Relaxed point defects in CuInMg2Se4 (I-42m)

Each is one defect in a periodic cell, named by the atoms that it adds and removes. Nearby atoms may have rearranged, and its site needn't be the most stable one. Unless it was free, the lattice is the bulk crystal's, which may come from another functional.

Se in place of one Cu atom (Cu5In6Mg12Se25, charge +1), relaxed in r2SCAN:
48
Lattice="2.9457 -8.8372 -5.861 2.9457 8.8372 -5.861 8.8372 -2.9457 5.861" pbc="T T T"
Mg 5.818 -2.943 -8.833
Mg 5.768 2.95 -8.756
Mg 8.854 -0.107 -8.749
Se 4.342 -4.318 -7.259
Se 7.395 -1.587 -7.319
Se 4.31 1.484 -7.306
In 6.06 -5.723 -5.945
Cu 8.841 -2.917 -5.875
In 5.896 -0.02 -5.879
Cu 2.938 -2.915 -5.833
Cu 8.805 2.936 -5.816
In 11.627 0.095 -5.73
In 5.961 5.708 -5.735
Se 4.515 -7.27 -4.402
Se 13.234 -4.406 -4.416
Se 7.496 -4.285 -4.372
Se 10.196 -1.558 -4.384
Se 4.362 -1.536 -4.431
Se 7.426 1.509 -4.423
Se 4.299 4.27 -4.4
Mg 3.007 0.071 -2.978
Mg 8.83 -5.923 -2.908
Mg 11.742 -3.032 -2.926
Mg 5.859 -2.947 -2.916
Mg 8.789 -0.028 -2.884
Mg 5.903 2.908 -2.924
Mg 11.704 2.896 -2.913
Mg 8.786 5.836 -2.906
Se 1.655 -1.599 -1.55
Se 10.185 -10.126 -1.542
Se 4.479 -4.565 -1.457
Se 7.213 -7.287 -1.437
Se 10.335 -4.521 -1.394
Se 7.253 -1.436 -1.403
Se 4.52 1.393 -1.404
Se 10.337 1.379 -1.409
Se 7.257 4.468 -1.42
Se 0.535 0.514 -0.55
In 8.808 -2.966 0.014
Cu 5.891 -0.034 0.027
Cu 11.765 -0.044 -0.026
In 8.789 2.924 0.035
Se 10.357 -7.27 1.44
Se 4.483 -1.442 1.433
Se 10.36 -1.416 1.423
Se 7.252 1.378 1.44
Se 7.27 -4.496 1.471
Mg 8.899 0.066 2.893

Se in place of one Mg atom (Cu6In6Mg11Se25, charge +2), relaxed in r2SCAN:
48
Lattice="2.9457 -8.8372 -5.861 2.9457 8.8372 -5.861 8.8372 -2.9457 5.861" pbc="T T T"
Mg 5.872 -2.934 -8.796
Mg 8.849 -0.025 -8.769
Se 5.864 2.896 -8.796
Se 4.334 -4.348 -7.323
Se 7.438 -1.559 -7.299
Se 4.306 1.548 -7.186
In 5.94 -5.825 -5.929
In 11.741 -0.075 -5.929
Cu 8.837 -2.955 -5.842
In 5.97 -0.059 -5.797
Cu 8.85 2.911 -5.838
In 5.795 5.915 -5.79
Se 4.339 -7.494 -4.541
Se 7.432 -4.353 -4.416
Se 13.333 -4.345 -4.448
Se 4.328 -1.546 -4.431
Se 10.23 -1.543 -4.424
Se 7.432 1.539 -4.397
Se 4.321 4.322 -4.394
Mg 8.861 -5.906 -2.954
Mg 5.874 -2.966 -2.963
Mg 11.779 -2.963 -2.98
Mg 8.805 5.871 -2.957
Mg 2.955 0.017 -2.933
Mg 8.813 -0.029 -2.907
Mg 5.888 2.936 -2.896
Mg 11.743 2.939 -2.922
Se 10.379 -10.391 -1.49
Se 7.298 -7.292 -1.451
Se 1.403 -1.412 -1.464
Se 10.385 -4.479 -1.445
Se 7.249 -1.443 -1.436
Se 4.486 1.382 -1.415
Se 10.364 1.394 -1.445
Se 7.283 4.497 -1.431
Se 4.48 -4.546 -1.341
Cu 11.793 -5.865 -0.049
In 8.821 -2.951 -0.021
Cu 5.908 -0.012 0.003
Cu 11.728 0.02 0.036
In 8.825 2.952 -0.014
Se 10.38 -7.236 1.309
Se 7.283 -4.504 1.405
Se 4.474 -1.402 1.399
Se 10.379 -1.426 1.413
Se 7.298 1.398 1.407
Mg 8.836 0.005 2.886
Cu 8.821 -2.967 5.8

Se in place of one Mg atom (Cu6In6Mg11Se25, charge -2), loosely relaxed in r2SCAN:
48
Lattice="2.9457 -8.8372 -5.861 2.9457 8.8372 -5.861 8.8372 -2.9457 5.861" pbc="T T T"
Mg 5.906 -2.857 -8.792
Se 5.436 1.474 -8.319
Se 4.362 -4.28 -7.31
Se 7.553 -1.615 -7.282
Se 3.641 1.41 -6.556
In 5.952 0.074 -6.03
In 5.881 -5.898 -5.903
Cu 8.922 -2.983 -5.822
Se 4.425 -7.528 -4.574
Se 7.449 -4.363 -4.459
Se 13.325 -4.35 -4.51
Se 4.458 -1.563 -4.485
Se 7.472 1.577 -4.495
Se 10.306 -1.538 -4.407
Se 4.387 4.502 -4.417
Mg 5.885 -8.849 -2.982
Mg 3.017 -0.008 -3.05
Mg 8.841 0.005 -2.994
Mg 5.901 2.97 -3.032
Mg 8.801 -5.905 -2.946
Mg 5.878 -2.999 -2.92
Mg 11.98 -2.819 -2.898
Se 7.279 -7.304 -1.454
Se 4.449 -4.515 -1.529
Se 10.387 -4.483 -1.533
Se 1.463 -1.409 -1.545
Se 7.32 -1.393 -1.484
Se 4.521 1.432 -1.532
Se 10.337 1.484 -1.509
Se 7.303 4.5 -1.501
Se 10.333 -10.36 -1.428
Cu 5.892 -5.761 -0.08
In 3.051 -2.941 -0.128
In 8.885 -2.933 -0.062
Cu 5.895 0.014 -0.071
Cu 11.686 -5.833 0.044
In 8.82 2.979 -0.04
In 8.878 -8.742 0.057
Cu 11.486 0.364 0.286
Se 7.349 -4.466 1.398
Se 4.532 -1.388 1.39
Se 7.273 1.427 1.389
Se 10.482 -7.353 1.453
Se 10.231 -1.358 1.566
Mg 8.94 -5.924 2.817
Mg 5.927 -2.927 2.881
Mg 8.745 0.094 3.02
Cu 8.888 -2.992 5.746

Se in place of one Mg atom (Cu6In6Mg11Se25, charge +1, atomic moments summing to 0.7 μB), relaxed in r2SCAN:
48
Lattice="2.9457 -8.8372 -5.861 2.9457 8.8372 -5.861 8.8372 -2.9457 5.861" pbc="T T T"
Mg 5.869 -2.921 -8.812
Mg 8.838 0 -8.789
Se 6.273 2.529 -8.428
Se 4.325 -4.329 -7.342
Se 7.413 -1.531 -7.312
Se 4.239 1.521 -7.172
In 5.908 -5.838 -5.945
Cu 8.813 -2.938 -5.866
In 5.9 -0.046 -5.818
Cu 8.882 2.933 -5.805
In 5.809 5.946 -5.808
Se 4.388 -7.553 -4.616
Se 13.316 -4.34 -4.466
Se 10.22 -1.526 -4.46
Se 7.418 -4.352 -4.445
Se 4.308 -1.571 -4.436
Se 7.419 1.534 -4.428
Se 4.32 4.346 -4.415
Mg 8.829 -5.901 -2.958
Mg 5.883 -2.947 -2.974
Mg 11.758 -2.941 -3.005
Mg 11.794 2.892 -2.96
Mg 2.947 0.002 -2.942
Mg 8.81 -0.023 -2.937
Mg 5.889 2.944 -2.934
Mg 8.813 5.879 -2.943
Se 10.344 -10.356 -1.484
Se 7.279 -7.277 -1.454
Se 10.368 -4.471 -1.466
Se 1.39 -1.419 -1.479
Se 4.488 1.396 -1.452
Se 10.345 1.405 -1.461
Se 7.261 -1.425 -1.442
Se 7.269 4.497 -1.444
Se 4.562 -4.426 -1.282
In 8.83 -8.816 -0.02
Cu 11.71 -5.907 -0.035
In 8.814 -2.952 -0.013
Cu 5.885 -0.004 -0.008
Cu 11.689 0.053 0.039
In 8.811 2.952 -0.028
Se 10.4 -7.288 1.375
Se 4.483 -1.399 1.422
Se 10.364 -1.418 1.425
Se 7.282 1.406 1.403
Se 7.311 -4.492 1.45
Mg 8.818 0.007 2.893
Cu 8.772 -2.98 5.739

Se in place of one Mg atom (Cu6In6Mg11Se25, charge -1, atomic moments summing to 0.7 μB), relaxed in r2SCAN:
48
Lattice="2.9457 -8.8372 -5.861 2.9457 8.8372 -5.861 8.8372 -2.9457 5.861" pbc="T T T"
Mg 5.899 -2.88 -8.8
Se 5.444 1.554 -8.367
Se 4.367 -4.296 -7.315
Se 7.517 -1.564 -7.31
Se 3.717 1.426 -6.609
In 5.979 0.07 -5.957
In 5.903 -5.888 -5.906
Cu 8.898 -2.951 -5.853
Se 4.443 -7.513 -4.572
Se 7.459 -4.346 -4.468
Se 13.331 -4.338 -4.487
Se 4.434 -1.552 -4.471
Se 7.487 1.599 -4.488
Se 10.278 -1.522 -4.424
Se 4.388 4.468 -4.427
Mg 5.926 -8.837 -3.003
Mg 3 -0.004 -3.011
Mg 8.824 0.002 -2.979
Mg 5.906 2.965 -3.006
Mg 8.818 -5.888 -2.949
Mg 5.872 -3.013 -2.933
Mg 11.917 -2.826 -2.93
Se 7.3 -7.297 -1.457
Se 4.426 -4.544 -1.547
Se 10.396 -4.486 -1.491
Se 1.449 -1.415 -1.527
Se 7.299 -1.405 -1.484
Se 4.523 1.428 -1.518
Se 10.33 1.482 -1.503
Se 7.302 4.51 -1.493
Se 10.342 -10.374 -1.427
Cu 5.89 -5.751 -0.104
In 3.043 -2.949 -0.132
In 8.853 -2.935 -0.055
Cu 0.058 -0.032 -0.09
Cu 5.897 0.012 -0.063
In 8.881 -8.758 0.036
In 8.811 2.992 -0.019
Cu 11.714 -5.87 0.059
Cu 11.475 0.348 0.282
Se 7.344 -4.486 1.397
Se 4.536 -1.412 1.379
Se 7.276 1.426 1.392
Se 10.486 -7.38 1.465
Se 10.238 -1.372 1.55
Mg 8.938 -5.927 2.824
Mg 5.932 -2.936 2.88
Mg 8.744 0.079 3.014

Se in place of one In atom (Cu6In5Mg12Se25, charge +1), relaxed in r2SCAN:
48
Lattice="2.9457 -8.8372 -5.861 2.9457 8.8372 -5.861 8.8372 -2.9457 5.861" pbc="T T T"
Mg 5.877 -2.955 -8.767
Mg 8.847 0 -8.77
Se 4.342 -4.378 -7.289
Se 7.509 -1.62 -7.213
Se 4.295 1.638 -7.213
In 5.892 -5.926 -5.862
Se 5.899 -0.004 -5.883
Cu 2.956 8.83 -5.852
Cu 8.914 -2.997 -5.841
Se 4.299 -1.587 -4.504
Se 7.472 1.592 -4.523
Se 4.347 -7.453 -4.405
Se 7.44 -4.373 -4.439
Se 13.341 -4.34 -4.406
Se 10.275 -1.554 -4.408
Se 4.34 4.377 -4.433
Mg 5.911 -2.945 -2.967
Mg 2.927 0.015 -2.961
Mg 8.828 -0.019 -2.956
Mg 5.86 2.941 -2.958
Mg 2.977 -5.89 -2.913
Mg 8.841 -5.903 -2.939
Mg 11.805 -2.95 -2.893
Se 7.27 -1.389 -1.456
Se 4.485 1.387 -1.463
Se 10.343 1.418 -1.46
Se 7.304 4.451 -1.46
Se 10.38 -10.395 -1.421
Se 7.313 -7.3 -1.424
Se 10.365 -4.49 -1.434
Se 4.496 -4.447 -1.45
Se 1.41 -1.391 -1.445
In 8.857 -8.845 0.002
Cu 11.741 -5.934 0.002
Cu 5.928 -5.846 -0.021
In 2.948 -2.918 -0.003
In 8.81 -2.939 -0.026
Cu 5.875 0.003 0.002
Cu 11.706 0.052 0.019
In 8.837 2.946 0.037
Se 7.29 -4.483 1.439
Se 4.485 -1.394 1.443
Se 10.339 -1.397 1.425
Se 7.284 1.393 1.428
Se 10.384 -7.306 1.464
Mg 8.84 -5.882 2.939
Mg 5.885 -2.935 2.934
Mg 8.809 -0.007 2.937

Cu in place of one Se atom (Cu7In6Mg12Se23, charge +1), relaxed in r2SCAN:
48
Lattice="2.9457 -8.8372 -5.861 2.9457 8.8372 -5.861 8.8372 -2.9457 5.861" pbc="T T T"
Mg 5.941 -3 -8.724
Se 7.444 -1.476 -7.317
Se 4.412 1.563 -7.336
Se 4.379 -4.376 -7.227
Cu 2.964 -2.932 -5.87
Cu 8.81 -2.931 -5.875
Cu 2.983 2.947 -5.887
In 5.902 0.027 -5.829
In 11.741 0.028 -5.838
In 5.925 5.857 -5.822
In 5.787 -5.999 -5.683
Cu 4.067 -7.73 -4.852
Se 7.411 -4.351 -4.444
Se 4.351 -1.523 -4.426
Se 10.219 -1.539 -4.428
Se 7.434 1.577 -4.402
Se 4.364 4.332 -4.419
Se 13.33 -4.381 -4.345
Mg 3.008 -5.875 -2.952
Mg 5.903 -8.782 -2.942
Mg 8.859 -5.847 -2.94
Mg 5.92 -2.909 -2.935
Mg 11.769 -2.906 -2.909
Mg 8.84 0.028 -2.918
Mg 2.993 0.058 -2.933
Mg 5.886 2.949 -2.869
Se 10.399 -10.325 -1.423
Se 7.295 -7.25 -1.446
Se 4.524 -4.477 -1.448
Se 10.397 -4.47 -1.426
Se 1.463 -1.384 -1.414
Se 7.309 -1.381 -1.421
Se 4.466 1.426 -1.362
Se 10.415 1.427 -1.439
Se 7.318 4.515 -1.415
Cu 11.438 5.55 -0.281
Cu 5.899 -5.872 0.028
In 8.854 -2.926 0.001
Cu 5.919 0.025 0.002
In 8.837 2.928 -0.008
Se 10.421 -7.309 1.415
Se 7.317 -4.466 1.446
Se 4.481 -1.36 1.43
Se 10.418 -1.382 1.415
Se 7.314 1.412 1.452
Mg 8.874 -5.882 2.92
Mg 5.895 -2.924 2.928
Mg 8.909 0.039 2.92

Cu in place of one Se atom (Cu7In6Mg12Se23, charge +3), loosely relaxed in r2SCAN:
48
Lattice="2.9457 -8.8372 -5.861 2.9457 8.8372 -5.861 8.8372 -2.9457 5.861" pbc="T T T"
Mg 5.828 -3.08 -8.983
Mg 9.168 -0.36 -8.394
Mg 5.569 3.287 -8.418
Cu 5.597 -0.28 -8.344
Se 4.319 -4.313 -7.311
Se 7.288 -1.631 -7.335
Se 4.293 1.433 -7.325
In 6.314 -5.476 -6.253
Cu 2.965 -2.854 -5.889
Cu 8.921 -3.06 -5.818
In 5.887 -0.001 -5.646
Se 10.2 -1.475 -4.526
Se 7.522 1.558 -4.469
Se 4.419 4.303 -4.5
Se 7.468 -4.289 -4.35
Se 13.302 -4.303 -4.437
Se 4.299 -1.545 -4.374
Mg 8.875 -5.943 -2.959
Mg 11.591 -2.956 -3.028
Mg 5.986 2.936 -2.999
Mg 5.863 -2.895 -2.889
Mg 8.867 0.014 -2.927
Mg 2.942 0.078 -2.926
Se 10.392 -10.307 -1.472
Se 10.361 -4.508 -1.463
Se 7.32 -1.373 -1.457
Se 10.442 1.467 -1.52
Se 7.321 4.538 -1.511
Se 7.316 -7.261 -1.425
Se 4.528 -4.464 -1.387
Se 1.465 -1.369 -1.428
Se 4.59 1.407 -1.446
Cu 11.434 5.576 -0.387
In 8.821 2.928 -0.113
In 8.895 -8.779 0.021
Cu 5.947 -5.859 0.015
In 3.001 -2.88 0.041
In 8.851 -2.931 -0.047
Cu 6.011 0.034 0.001
Cu 11.678 0.129 0.029
Se 10.456 -7.247 1.4
Se 7.328 -4.454 1.396
Se 10.419 -1.395 1.375
Se 4.54 -1.316 1.408
Se 7.37 1.433 1.405
Mg 8.896 -5.797 2.865
Mg 5.962 -2.905 2.863
Mg 8.893 -0.018 2.861

Cu in place of one Se atom (Cu7In6Mg12Se23, charge -1), loosely relaxed in r2SCAN:
48
Lattice="2.9457 -8.8372 -5.861 2.9457 8.8372 -5.861 8.8372 -2.9457 5.861" pbc="T T T"
Cu 6.062 0.066 -8.864
Mg 5.873 -3.03 -8.743
Se 7.434 -1.433 -7.395
Se 4.352 1.528 -7.321
Se 4.454 -4.448 -7.188
Cu 2.992 -3.006 -5.893
Cu 8.93 -2.884 -5.903
In 5.887 0.008 -5.808
In 5.82 -6.175 -5.456
Cu 3.165 -8.401 -5.358
Se 7.542 -4.23 -4.489
Se 10.275 -1.471 -4.468
Se 7.464 1.586 -4.458
Se 4.363 4.344 -4.463
Se 13.309 -4.404 -4.42
Se 4.338 -1.547 -4.418
Mg 5.647 -8.535 -3.418
Mg 3.047 -6.206 -3.322
Mg 8.811 -5.832 -2.986
Mg 5.944 -2.977 -2.978
Mg 11.753 -2.961 -2.964
Mg 8.834 0.013 -2.953
Mg 2.988 0.027 -2.872
Mg 5.896 2.958 -2.934
Se 7.221 -7.301 -1.589
Se 4.426 -4.571 -1.62
Se 4.526 1.445 -1.451
Se 10.38 1.421 -1.457
Se 7.34 4.504 -1.468
Se 10.398 -4.515 -1.434
Se 7.302 -1.406 -1.444
Se 10.48 -10.356 -1.296
Se 1.386 -1.261 -1.282
In 8.818 -8.722 -0.066
Cu 5.888 -5.855 -0.118
In 2.973 -2.993 -0.086
In 8.859 -2.947 -0.025
Cu 5.832 -0.033 -0.03
Cu 11.741 0.013 0.017
In 8.771 2.878 0.037
Se 7.292 -4.472 1.415
Se 4.428 -1.412 1.424
Se 10.382 -1.416 1.446
Se 10.398 -7.281 1.453
Se 7.247 1.326 1.474
Mg 8.879 -5.803 2.993
Mg 5.952 -2.873 2.966
Mg 8.891 0.035 3

Cu in place of one Se atom (Cu7In6Mg12Se23, charge -3), loosely relaxed in r2SCAN:
48
Lattice="2.9457 -8.8372 -5.861 2.9457 8.8372 -5.861 8.8372 -2.9457 5.861" pbc="T T T"
Cu 5.981 0.09 -8.899
Mg 5.879 -2.982 -8.845
Se 4.357 -4.316 -7.351
Se 7.4 -1.491 -7.337
Se 4.332 1.497 -7.302
In 5.618 -6.226 -5.756
Cu 8.957 -2.93 -5.798
In 5.871 -0.014 -5.796
Cu 2.937 3.041 -5.815
Cu 8.854 2.959 -5.788
Cu 3.717 -8.024 -5.244
Se 7.42 -4.376 -4.621
Se 10.298 -1.452 -4.458
Se 4.412 4.407 -4.485
Se 13.302 -4.331 -4.445
Se 4.313 -1.583 -4.41
Se 7.442 1.545 -4.392
Mg 5.612 -8.637 -3.268
Mg 3.092 -6.168 -3.225
Mg 8.688 -5.893 -3.025
Mg 5.925 -3.09 -3.023
Mg 11.702 -2.971 -2.969
Mg 2.953 0.026 -2.895
Mg 8.863 -0.029 -2.928
Mg 5.888 3.02 -2.947
Se 7.008 -7.197 -1.631
Se 4.582 -4.757 -1.625
Se 10.315 -4.565 -1.475
Se 7.26 -1.466 -1.474
Se 4.575 1.405 -1.523
Se 10.366 1.446 -1.436
Se 7.36 4.512 -1.448
Se 10.767 -10.503 -1.241
Se 1.283 -1.01 -1.243
In 8.916 -8.7 -0.306
In 3.039 -2.898 -0.327
Cu 11.733 -5.984 0.005
In 8.823 -2.983 -0.032
Cu 5.755 -0.111 -0.004
In 8.751 2.881 0.106
Se 10.388 -1.417 1.365
Se 7.309 -4.473 1.489
Se 4.446 -1.432 1.547
Se 7.198 1.273 1.48
Se 10.398 -7.269 1.577
Mg 8.872 -0.023 2.971
Mg 8.943 -5.751 3.097
Mg 6.035 -2.82 3.077

Cu in place of one Se atom (Cu7In6Mg12Se23, charge -2, atomic moments summing to 0.6 μB), loosely relaxed in r2SCAN:
48
Lattice="2.9457 -8.8372 -5.861 2.9457 8.8372 -5.861 8.8372 -2.9457 5.861" pbc="T T T"
Cu 6.002 0.101 -8.911
Mg 5.865 -2.969 -8.835
Se 7.411 -1.494 -7.35
Se 4.368 -4.322 -7.338
Se 4.324 1.509 -7.311
In 5.625 -6.239 -5.766
Cu 8.886 -2.968 -5.824
In 5.883 0 -5.821
Cu 3.705 -8.033 -5.275
Se 7.397 -4.404 -4.582
Se 13.324 -4.319 -4.467
Se 4.376 4.367 -4.474
Se 4.328 -1.569 -4.436
Se 10.243 -1.505 -4.448
Se 7.462 1.564 -4.444
Mg 5.626 -8.621 -3.263
Mg 3.088 -6.164 -3.215
Mg 8.735 -5.888 -3.019
Mg 5.929 -3.045 -3.025
Mg 11.725 -2.988 -2.965
Mg 5.916 2.996 -2.957
Mg 2.985 0.02 -2.905
Mg 8.84 -0.002 -2.936
Se 7.14 -7.281 -1.581
Se 4.497 -4.63 -1.592
Se 10.331 -4.55 -1.466
Se 7.27 -1.449 -1.474
Se 4.583 1.412 -1.528
Se 7.347 4.514 -1.454
Se 10.371 1.438 -1.448
Se 10.636 -10.403 -1.23
Se 1.384 -1.142 -1.246
In 8.857 -8.744 -0.105
In 3.014 -2.94 -0.134
Cu 11.76 -5.96 -0.014
Cu 5.917 -5.861 -0.029
In 8.833 -2.966 -0.035
Cu 5.788 -0.083 -0.028
Cu 11.74 0.045 0.028
In 8.769 2.895 0.086
Se 10.37 -1.423 1.408
Se 10.408 -7.273 1.537
Se 7.306 -4.467 1.465
Se 4.457 -1.407 1.515
Se 7.213 1.295 1.452
Mg 8.856 0.012 2.97
Mg 8.917 -5.765 3.06
Mg 6.018 -2.842 3.054

Cu in place of one Mg atom (Cu7In6Mg11Se24, charge -1), relaxed in r2SCAN:
48
Lattice="2.9457 -8.8372 -5.861 2.9457 8.8372 -5.861 8.8372 -2.9457 5.861" pbc="T T T"
Mg 5.9 -2.942 -8.786
Se 4.419 1.62 -7.367
Se 4.349 -4.345 -7.295
Se 7.431 -1.526 -7.29
In 5.852 0.048 -5.898
Cu 2.984 2.911 -5.888
Cu 2.982 -8.804 -5.824
In 5.837 -5.927 -5.816
Cu 8.83 -2.939 -5.849
Se 4.27 -7.366 -4.354
Se 7.426 -4.354 -4.432
Se 13.328 -4.342 -4.422
Se 4.349 -1.538 -4.437
Se 10.252 -1.539 -4.43
Se 7.434 1.543 -4.425
Se 4.346 4.35 -4.429
Mg 5.853 -8.802 -2.953
Cu 2.947 -5.892 -2.93
Mg 8.833 -5.886 -2.93
Mg 5.845 -2.994 -2.924
Mg 11.819 -2.898 -2.907
Mg 2.941 -0.019 -2.928
Mg 8.828 -0.013 -2.938
Mg 5.883 2.941 -2.934
Se 4.421 -4.569 -1.507
Se 10.382 -10.38 -1.436
Se 7.303 -7.298 -1.433
Se 10.392 -4.481 -1.439
Se 1.398 -1.411 -1.422
Se 7.278 -1.428 -1.442
Se 4.471 1.407 -1.433
Se 10.375 1.395 -1.438
Se 7.292 4.488 -1.434
In 8.885 -8.796 0.038
Cu 5.863 -5.862 -0.029
Cu 11.742 -5.918 0.042
In 2.982 -2.996 -0.049
In 8.836 -2.955 0
Cu 5.883 -0.008 0
In 8.849 2.952 -0.001
Se 7.298 -4.504 1.437
Se 4.469 -1.404 1.434
Se 10.385 -1.405 1.426
Se 7.296 1.404 1.429
Se 10.458 -7.362 1.505
Mg 8.882 -5.932 2.912
Mg 5.891 -2.939 2.925
Mg 8.843 -0.001 2.934

Cu in place of one In atom (Cu7In5Mg12Se24, charge -2), relaxed in r2SCAN:
48
Lattice="2.9457 -8.8372 -5.861 2.9457 8.8372 -5.861 8.8372 -2.9457 5.861" pbc="T T T"
Cu 5.891 -0.004 -11.704
Mg 5.955 -2.886 -8.72
Mg 8.77 -0.058 -8.716
Mg 5.843 2.894 -8.713
Se 4.344 -4.346 -7.295
Se 7.344 -1.453 -7.215
Se 4.444 1.461 -7.218
In 5.89 -5.894 -5.863
Cu 8.774 -2.893 -5.916
Cu 5.889 0.003 -5.855
Cu 3.015 2.898 -5.917
In 5.894 5.873 -5.864
Cu 2.992 -2.89 -5.796
In 11.76 -0.002 -5.824
Cu 8.777 2.891 -5.797
Se 4.435 -1.449 -4.51
Se 7.345 1.45 -4.506
Se 4.353 -7.427 -4.414
Se 13.318 -4.355 -4.412
Se 7.433 -4.348 -4.428
Se 10.238 -1.575 -4.415
Se 4.333 4.362 -4.422
Mg 5.825 -2.885 -3.008
Mg 3.006 -0.057 -3.008
Mg 8.777 0.046 -3.011
Mg 5.939 2.884 -3.018
Mg 8.828 -5.888 -2.928
Mg 11.845 -2.88 -2.855
Mg 11.787 2.93 -2.929
Mg 8.818 5.878 -2.934
Se 4.478 1.409 -1.453
Se 10.364 -10.378 -1.436
Se 7.296 -7.3 -1.431
Se 4.508 -4.477 -1.442
Se 10.381 -4.491 -1.437
Se 1.411 -1.397 -1.445
Se 7.297 -1.413 -1.45
Se 10.371 1.382 -1.445
Se 7.269 4.475 -1.444
In 8.846 -2.937 -0.006
Cu 5.889 -0.005 -0.016
In 8.85 2.956 -0.022
Se 10.399 -7.301 1.438
Se 7.296 -4.494 1.43
Se 4.476 -1.392 1.441
Se 10.386 -1.391 1.433
Se 7.298 1.408 1.429
Mg 8.845 0 2.932

Cu in place of one In atom (Cu7In5Mg12Se24, charge -1, atomic moments summing to 0.9 μB), relaxed in r2SCAN:
48
Lattice="2.9457 -8.8372 -5.861 2.9457 8.8372 -5.861 8.8372 -2.9457 5.861" pbc="T T T"
Cu 5.897 0.002 -11.713
Mg 5.924 -2.907 -8.742
Mg 8.789 -0.027 -8.737
Mg 5.879 2.904 -8.729
Se 4.338 -4.347 -7.295
Se 7.328 -1.437 -7.233
Se 4.464 1.438 -7.224
In 5.89 -5.892 -5.871
Cu 8.774 -2.873 -5.919
Cu 3.019 2.881 -5.924
Cu 2.987 -2.895 -5.793
Cu 5.897 -0.002 -5.839
In 11.776 0.005 -5.838
Cu 8.772 2.895 -5.804
Se 4.425 -1.451 -4.513
Se 7.351 1.458 -4.502
Se 4.356 -7.427 -4.424
Se 13.324 -4.35 -4.426
Se 7.43 -4.337 -4.435
Se 10.244 -1.559 -4.412
Se 4.342 4.357 -4.427
Mg 5.834 -2.884 -2.996
Mg 2.999 -0.051 -2.989
Mg 8.777 0.035 -2.99
Mg 5.926 2.887 -2.996
Mg 8.824 -5.888 -2.931
Mg 11.83 -2.92 -2.868
Mg 11.792 2.936 -2.929
Mg 8.824 5.888 -2.933
Se 10.369 -10.377 -1.435
Se 7.295 -7.294 -1.424
Se 4.512 -4.471 -1.439
Se 10.374 -4.5 -1.43
Se 1.412 -1.396 -1.444
Se 7.292 -1.412 -1.442
Se 4.479 1.406 -1.448
Se 10.382 1.375 -1.439
Se 7.264 4.487 -1.438
In 2.951 -2.952 -0.007
In 8.832 -2.948 -0.004
Cu 5.881 -0.008 -0.013
In 8.841 2.95 0
Se 7.288 -4.498 1.437
Se 4.473 -1.393 1.446
Se 10.387 -1.404 1.427
Se 7.29 1.402 1.429
Se 10.399 -7.307 1.45
Mg 8.844 -0.003 2.93

Mg in place of one Se atom (Cu6In6Mg13Se23, charge +2), relaxed in r2SCAN:
48
Lattice="2.9457 -8.8372 -5.861 2.9457 8.8372 -5.861 8.8372 -2.9457 5.861" pbc="T T T"
Mg 5.925 -3.009 -8.72
Mg 9.078 -0.101 -8.507
Mg 5.821 3.204 -8.532
Se 7.415 -1.503 -7.273
Se 4.415 1.536 -7.31
Se 4.399 -4.387 -7.233
Cu 3.04 -2.895 -5.915
Cu 3.015 2.954 -5.884
Cu 8.763 -2.98 -5.839
In 5.923 0.04 -5.768
In 11.767 0.036 -5.742
Cu 8.879 3.001 -5.739
In 5.949 5.902 -5.732
In 5.66 -6.106 -5.578
Mg 3.589 -8.189 -5.482
Se 7.355 -4.403 -4.438
Se 13.462 -4.253 -4.397
Se 4.365 -1.521 -4.406
Se 10.205 -1.548 -4.421
Se 7.452 1.604 -4.364
Se 4.377 4.347 -4.406
Mg 3.042 0.098 -2.951
Mg 8.872 -5.814 -2.95
Mg 5.961 -2.883 -2.933
Mg 11.774 -2.905 -2.923
Mg 8.862 0.044 -2.898
Mg 5.882 2.958 -2.83
Se 10.436 -10.33 -1.395
Se 10.425 -4.463 -1.433
Se 7.33 -1.351 -1.408
Se 1.463 -1.337 -1.387
Se 10.471 1.451 -1.438
Se 7.331 4.561 -1.408
Se 7.369 -7.196 -1.347
Se 4.589 -4.392 -1.343
Se 4.448 1.465 -1.344
Cu 10.868 4.965 -0.917
In 8.9 -2.89 -0.024
Cu 5.967 0.122 -0.031
In 8.864 2.957 -0.031
Se 10.498 -7.273 1.409
Se 10.44 -1.361 1.416
Se 4.53 -1.269 1.434
Se 7.356 1.469 1.443
Se 7.374 -4.415 1.483
Mg 8.915 -5.887 2.879
Mg 5.884 -2.896 2.89
Mg 8.938 0.077 2.893

Mg in place of one Se atom (Cu6In6Mg13Se23, charge +4), loosely relaxed in r2SCAN:
48
Lattice="2.9457 -8.8372 -5.861 2.9457 8.8372 -5.861 8.8372 -2.9457 5.861" pbc="T T T"
Mg 5.991 0.073 -9.086
Mg 5.729 -3.233 -9.021
Mg 5.128 3.651 -7.761
Mg 9.546 -0.814 -7.692
Se 7.143 -1.576 -7.479
Se 4.364 1.268 -7.497
Se 4.296 -4.378 -7.251
In 6.33 -5.501 -6.207
Cu 8.918 -3.079 -5.944
Cu 2.964 -2.871 -5.847
In 5.812 -0.082 -5.676
Se 10.198 -1.462 -4.664
Se 4.412 4.306 -4.637
Se 13.194 -4.432 -4.485
Se 7.459 1.514 -4.543
Se 7.511 -4.244 -4.363
Se 4.268 -1.559 -4.325
Mg 11.465 -3.047 -3.105
Mg 5.922 2.904 -3.088
Mg 8.846 -5.976 -2.963
Mg 8.806 -0.034 -3.021
Mg 5.85 -2.919 -2.859
Mg 2.938 0.111 -2.9
Se 10.447 1.444 -1.671
Se 7.309 4.538 -1.646
Se 10.373 -10.28 -1.41
Se 7.348 -7.289 -1.36
Se 10.348 -4.561 -1.445
Se 7.305 -1.359 -1.444
Se 1.472 -1.322 -1.352
Se 4.62 1.404 -1.426
Se 4.491 -4.402 -1.293
In 8.745 2.831 -0.279
Cu 11.393 5.575 -0.322
In 8.874 -2.911 -0.08
Cu 11.688 0.103 -0.133
Cu 5.937 -5.873 0.005
In 9.023 -8.618 0.143
Cu 6.006 0.005 0.084
In 3.112 -2.73 0.167
Se 10.465 -1.371 1.327
Se 7.34 -4.428 1.357
Se 7.406 1.436 1.406
Se 10.593 -7.254 1.602
Se 4.481 -1.146 1.618
Mg 8.928 -5.695 2.828
Mg 6.021 -2.859 2.795
Mg 8.906 -0.061 2.865
